Relaxed surfaces of ZrVO4 (I41/a)

Miller indices refer to the conventional cell with roughly a = 4.9 Å, c = 10.8 Å. A slab's termination, or an adsorbate's site, needn't be the most stable one. Unless it was free, the lattice is the bulk crystal's, which may come from another functional.

A (001) slab (16 O, 4 V and 4 Zr atoms, net moment 4 μB), relaxed in r2SCAN with the first 8 atoms held:
24
Lattice="4.9276 0 0 0 4.9276 0 0 0 24.6266" pbc="T T F"
Zr 2.464 1.232 10.997
V 0 3.696 10.997
O 4.058 0.096 11.86
O 0.869 2.368 11.86
O 1.594 0.096 12.766
O 3.333 2.368 12.766
Zr 0 1.232 13.63
V 2.464 3.696 13.63
O 3.86 2.476 7.484
O 1.067 4.915 7.484
V 0 1.232 8.196
Zr 2.464 3.696 8.455
O 3.641 0.323 9.15
O 1.287 2.141 9.15
O 3.571 2.828 10.178
O 1.357 4.564 10.178
O 1.107 2.828 14.449
O 3.82 4.564 14.449
O 1.177 0.323 15.477
O 3.751 2.141 15.477
Zr 0 3.696 16.172
V 2.464 1.232 16.431
O 1.396 2.476 17.143
O 3.531 4.915 17.143

A (112) slab (32 O, 8 V and 8 Zr atoms, net moment 8 μB), relaxed in r2SCAN:
48
Lattice="6.3147 0 0 0 6.9687 0 0 0 25.9852" pbc="T T F"
O 4.443 6.807 7.552
O 4.42 2.545 7.984
O 2.176 4.201 8.008
O 2.02 1.276 8.133
V 2.866 2.72 8.563
O 0.667 6.156 8.586
Zr 2.901 6.242 8.61
Zr 5.77 0.833 8.741
V 6.218 4.481 9.074
O 0.207 2.672 9.484
O 4.463 4.887 9.488
O 4.081 0.633 9.927
O 2.748 2.958 10.365
O 2.465 5.763 10.686
O 0.21 0.607 10.908
O 0.085 4.586 11.104
Zr 0.955 2.561 11.479
Zr 4.061 4.385 11.465
V 1.028 6.119 11.626
V 4.15 0.877 11.731
O 4.974 2.481 11.9
O 2.417 1.116 12.329
O 4.565 6.227 12.323
O 2.241 4.09 12.588
O 0.776 6.363 13.398
O 0.599 2.368 13.656
O 4.766 4.226 13.662
O 4.357 1.004 14.085
V 5.181 2.607 14.254
V 1.988 4.334 14.359
Zr 2.061 0.924 14.507
Zr 5.27 6.068 14.52
O 2.932 5.867 14.881
O 2.807 2.878 15.077
O 0.552 4.69 15.3
O 0.268 0.526 15.62
O 5.25 2.852 16.058
O 2.809 0.812 16.502
O 4.868 5.566 16.497
V 3.113 5.972 16.912
Zr 3.561 2.651 17.244
V 0.151 0.764 17.422
Zr 0.115 4.211 17.375
O 2.349 4.297 17.4
O 0.996 2.208 17.852
O 4.911 0.939 18.001
O 0.84 6.252 17.977
O 4.888 3.646 18.433

A (105) slab (48 O, 12 V and 12 Zr atoms, net moment 12 μB), relaxed in r2SCAN with the first 28 atoms held:
72
Lattice="4.9276 0 0 -2.4638 13.3975 0 0 0 28.0107" pbc="T T F"
V -1.232 12.489 11.826
O -0.363 3.097 12.038
O 0.363 0.652 12.098
V 3.696 4.658 12.31
O 0.096 8.418 12.627
O 0.096 5.797 12.763
Zr 1.232 10.224 12.795
O 2.826 1.008 12.932
O -0.363 11.608 13.142
Zr 1.232 2.392 13.279
O 2.368 6.82 13.311
O 2.368 4.198 13.446
V -1.232 7.958 13.763
O 2.826 9.519 14.035
O 2.101 11.964 13.975
V 3.696 0.127 14.247
O 0.096 3.887 14.564
O 0.096 1.266 14.7
Zr 1.232 5.693 14.732
O 0.363 9.875 14.868
O -0.363 7.077 15.079
O 2.368 2.289 15.248
Zr -1.232 11.259 15.216
O -0.096 13.064 15.383
V 3.696 3.427 15.7
O 2.101 7.433 15.912
O 2.826 4.988 15.972
V 1.232 8.993 16.184
O -0.5 6.937 7.6
O 0.615 9.858 8.204
V 0.469 8.152 8.404
O 2.256 4.305 8.637
O 2.994 10.35 9.044
Zr 3.398 5.893 9.067
O 1.899 7.275 9.234
O -0.145 2.587 9.408
O 2.05 13.261 9.449
Zr 1.254 11.495 9.535
V 1.12 3.67 9.862
O -0.432 7.893 10.046
O 0.151 5.245 10.152
V -1.422 9.547 10.43
O -0.077 13.019 10.581
Zr 3.795 1.328 10.765
O 0.141 10.427 10.925
O 2.12 2.662 11.005
O 2.668 5.541 11.051
Zr 1.141 6.968 11.347
O 2.472 11.208 11.339
O 2.334 8.703 11.525
O -2.334 12.78 16.486
Zr 1.322 1.117 16.663
O 2.455 10.275 16.672
O -0.204 2.545 16.959
O 0.343 5.423 17.006
O -0.141 11.056 17.086
Zr 3.596 6.758 17.245
O 0.077 8.464 17.43
V 1.422 11.936 17.581
O 2.313 2.84 17.859
O 2.896 0.193 17.965
V 1.344 4.415 18.148
Zr -1.254 9.987 18.476
O 2.609 5.499 18.602
O 2.878 8.222 18.562
O 0.564 0.811 18.777
Zr 3.993 2.192 18.943
O 1.934 11.133 18.966
O 0.208 3.78 19.374
V -0.469 13.331 19.607
O -0.615 11.624 19.806
O 2.964 1.148 20.41

A (114) slab (40 O, 10 V and 10 Zr atoms, net moment 10 μB), relaxed in r2SCAN with the first 24 atoms held:
60
Lattice="6.9687 0 0 3.4843 8.7348 0 0 0 25.5673" pbc="T T F"
V 6.098 7.839 11.208
Zr 9.582 7.839 11.208
O 2.802 1.82 11.374
O 5.773 6.079 11.456
O 2.937 5.778 11.683
O 4.544 8.618 11.702
O 5.909 1.303 11.765
O 7.516 4.143 11.783
O 4.68 3.842 12.011
O 7.651 8.101 12.092
Zr 0.871 2.082 12.258
V 4.355 2.082 12.258
V 2.613 5.059 13.309
Zr 6.098 5.059 13.309
O 9.771 7.775 13.475
O 2.289 3.299 13.557
O 6.422 2.998 13.784
O 8.028 5.839 13.802
O 4.031 1.363 13.884
O 5.909 7.258 13.866
O 1.195 1.062 14.111
O 4.167 5.321 14.193
V 4.355 8.037 14.359
Zr 7.84 8.037 14.359
O 9.596 7.508 7.202
O 5.561 7.391 7.359
O 3.785 1.078 7.659
O 0.736 0.938 8.048
V 4.094 7.9 8.027
Zr 7.685 7.981 8.129
V 6.207 1.889 9.109
Zr 2.674 1.963 9.193
O 6.295 4.539 9.232
O 5.641 0.11 9.447
O 2.501 4.18 9.405
O 4.013 6.907 9.546
O 4.561 2.754 9.575
O 6.312 8.622 9.626
O 8.065 6.572 9.804
O 7.723 2.335 10.079
V 7.83 4.788 10.081
Zr 4.425 4.831 10.178
Zr 2.545 2.309 15.39
V 6.108 2.353 15.486
O 6.214 4.806 15.488
O 5.872 0.57 15.764
O 4.141 7.254 15.941
O 2.957 0.233 16.021
O 2.409 4.386 15.994
O 8.297 7.031 16.12
O 4.469 2.961 16.163
O 7.643 2.602 16.335
Zr 4.297 5.179 16.375
V 7.733 5.252 16.457
Zr 9.737 7.895 17.438
O 6.232 6.203 17.518
V 6.359 7.975 17.54
O 3.185 6.064 17.908
O 4.893 8.485 18.208
O 7.826 8.367 18.364
